Relaxed surfaces of Cd3I6Si2F8 (P-3)

Miller indices refer to the conventional cell with roughly a = 7.4 Å, c = 11.3 Å. A slab's termination, or an adsorbate's site, needn't be the most stable one. Unless it was free, the lattice is the bulk crystal's, which may come from another functional.

A (0001) slab (3 Cd, 8 F, 6 I and 2 Si atoms), relaxed in r2SCAN with the first 7 atoms held:
19
Lattice="7.4088 0 0 -3.7044 6.4162 0 0 0 23.2635" pbc="T T F"
I -1.226 2.143 10.627
I 2.462 4.283 10.627
I -1.236 6.407 10.627
F 3.704 2.139 13.402
F 0.632 2.949 13.989
F -1.467 4.395 13.989
F 0.835 5.489 13.989
I 4.939 0.007 7.19
I 1.241 2.136 7.19
I 4.934 4.274 7.19
Cd 0 0 8.908
Cd 3.704 2.139 8.927
Cd 0 4.277 8.893
Si 0 4.277 14.518
Si 3.704 2.139 14.959
F 2.862 0.934 15.488
F 5.169 2.012 15.488
F 3.082 3.47 15.488
F 0 4.277 16.074

A (01-13) slab (12 Cd, 32 F, 24 I and 8 Si atoms), relaxed in r2SCAN:
76
Lattice="7.4088 0 0 -3.7044 22.5042 0 0 0 29.512" pbc="T T F"
I 2.272 4.194 7.228
I 6.073 6.532 8.183
F 3.677 17.016 8.299
Cd 0.055 4.093 8.864
F -0.646 17.205 9.177
I 2.442 8.126 9.356
F 4.515 14.88 9.414
Cd 3.761 5.256 9.594
Si 3.693 16.188 9.618
I 5.271 2.667 9.734
F 1.379 18.547 9.94
F 2.226 15.811 10.01
Si -0.056 18.072 10.335
I -1.229 10.092 10.465
F -0.965 19.327 10.543
F 4.333 17.035 10.765
Cd 0.038 7.401 10.872
I 1.428 4.618 11.35
F -0.123 22.188 11.472
I 2.483 11.878 11.585
F 0.001 17.232 11.645
Cd 3.73 9.116 11.888
I 5.037 6.391 12.205
F 2.944 22.488 12.344
F 0.808 20.113 12.633
I -1.238 13.738 12.733
Si -0.079 21.389 12.807
F 1.354 1.197 13.074
Cd 0.016 11.017 13.052
F -1.523 20.953 13.216
I 1.293 8.292 13.43
Si -0.105 0.822 13.488
F 6.48 2.132 13.708
I 2.469 15.52 13.867
F 0.53 22.278 13.939
Cd 3.715 12.783 14.186
I 4.969 10.062 14.481
F 0.083 4.951 14.711
F 3.622 22.49 14.801
I -1.265 17.379 15.031
Cd -0.01 14.657 15.326
F 3.175 5.162 15.573
I 1.236 11.92 15.645
F 0.929 2.804 15.804
Si 0.105 4.114 16.024
I 2.412 19.148 16.082
F 5.227 6.487 16.296
F 6.055 3.739 16.438
Cd 3.688 16.423 16.46
Si 3.784 6.052 16.705
I 4.943 13.702 16.779
F 2.896 7.328 16.879
F 0.761 4.953 17.168
I -1.333 21.05 17.307
Cd -0.025 18.324 17.624
F 3.704 10.208 17.867
I 1.222 15.562 17.927
F 3.828 5.252 18.04
I 5.98 0.319 18.162
Cd 3.666 20.04 18.64
F -0.629 10.406 18.747
F 4.669 8.114 18.969
I -2.475 17.348 19.047
Si 3.76 9.368 19.177
F 1.478 11.629 19.502
F 2.325 8.893 19.572
I 2.138 2.27 19.778
Si 0.012 11.252 19.894
Cd -0.056 22.184 19.918
F -0.81 12.56 20.098
I 1.262 19.314 20.156
F 4.351 10.235 20.335
Cd -0.055 0.843 20.648
F 0.028 10.424 21.213
I -2.369 20.909 21.329
I 5.137 0.742 22.284

A (0001) slab (3 Cd, 8 F, 6 I and 2 Si atoms), relaxed in r2SCAN:
19
Lattice="7.4088 0 0 -3.7044 6.4162 0 0 0 28.71" pbc="T T F"
F 3.704 2.139 7.317
Si 3.704 2.139 8.877
F 2.967 0.865 9.395
F 5.176 2.137 9.395
F 2.97 3.414 9.395
I 1.232 2.139 12.638
I -2.468 4.28 12.638
I 1.236 6.414 12.638
Cd 0 0 14.355
Cd 3.704 2.139 14.357
Cd 0 4.277 14.353
I 2.468 0.002 16.072
I 6.173 2.137 16.072
I 2.472 4.277 16.072
F 0.734 3.002 19.315
F -1.472 4.279 19.315
F 0.737 5.551 19.315
Si 0 4.277 19.833
F 0 4.277 21.393
